Relaxed structures: In0.4375Ga0.5625As/In0.125Al0.125Ga0.75As0.9375Sb0.0625 on GaAs(001)

Each layer is strained to the substrate's lattice, and an alloy is one quasirandom cell.

A superlattice of the two layers (Al3As46Ga31In14Sb2), relaxed in r2SCAN:
96
Lattice="7.9917 0 0 0 7.9917 0 0 0 35.5216" pbc="T T T"
Ga 4.04 4.036 0.816
In 7.954 4.044 0.794
In 7.93 7.949 0.825
Ga 4.061 7.953 0.848
As 2.097 4.086 2.252
As 2.086 7.904 2.274
As 5.897 4.017 2.378
As 5.907 7.979 2.437
In 2.04 2.011 3.798
Ga 5.937 2.023 3.8
Ga 2.05 5.982 3.764
Ga 5.948 5.977 3.816
As 0.012 5.916 5.134
As 7.881 2.094 5.245
As 3.989 5.992 5.265
As 4.096 1.997 5.376
Ga 4.018 4.029 6.719
Ga 7.949 4.042 6.699
Ga 4.034 7.955 6.723
In 7.958 7.965 6.726
As 1.995 4 8.06
As 2.108 0.005 8.162
As 5.973 4.103 8.18
As 5.885 7.893 8.28
In 2.073 2.032 9.747
In 2.058 5.968 9.745
Ga 5.933 5.973 9.748
In 5.936 2.027 9.757
As 7.889 5.983 11.153
As 0.015 2.003 11.274
As 4.098 5.974 11.369
As 3.999 2.009 11.493
In 7.953 4.033 12.844
In 7.968 7.949 12.821
Ga 4.025 7.952 12.839
Ga 4.032 4.028 12.851
As 2.1 4.108 14.302
As 2.091 7.877 14.317
As 5.903 0.005 14.386
As 5.885 3.988 14.412
In 2.046 2.009 15.81
Ga 5.927 1.985 15.817
Ga 2.06 5.98 15.836
Ga 5.942 6.003 15.781
As 7.961 5.933 17.131
As 7.879 2.063 17.243
As 4.041 6.009 17.302
As 4.092 1.965 17.411
Ga 4.117 4.02 18.718
Ga 7.856 4.035 18.65
Ga 4.046 7.947 18.814
In 7.958 7.955 18.759
Sb 1.973 4.07 20.13
As 2.083 7.889 20.238
As 6.005 4.014 20.26
As 5.923 7.982 20.364
Al 5.983 2.021 21.724
Ga 5.986 5.978 21.744
In 2 1.93 21.797
Ga 2.007 6.038 21.788
As 4.004 5.992 23.196
As 7.983 6.011 23.184
As 4.104 1.999 23.27
As 7.873 1.991 23.263
Ga 4.004 4.011 24.626
Ga 7.98 4.018 24.627
Ga 4.022 7.975 24.646
Al 7.973 7.981 24.641
As 2.008 3.997 26.029
As 5.981 4.011 26.045
As 1.998 7.99 26.048
As 6.001 7.977 26.06
Ga 5.982 1.995 27.443
Ga 5.982 5.995 27.45
Ga 2.011 2.012 27.467
Ga 2.012 5.979 27.47
As 7.975 2.062 28.844
As 7.967 5.928 28.832
As 4.012 1.977 28.897
As 4.023 6.007 28.887
Ga 4.091 4 30.267
Ga 7.883 4.003 30.302
Ga 4.014 7.977 30.353
In 7.976 7.982 30.408
As 5.961 3.983 31.827
Sb 2.013 4.06 31.768
As 5.871 0.019 31.923
As 2.12 7.904 31.861
Al 5.919 2.016 33.33
Ga 5.938 5.982 33.276
In 2.059 1.927 33.447
Ga 2.069 6.047 33.4
As 7.962 6.013 34.633
As 7.855 1.987 34.77
As 4.049 5.997 34.861
As 4.123 1.996 34.999
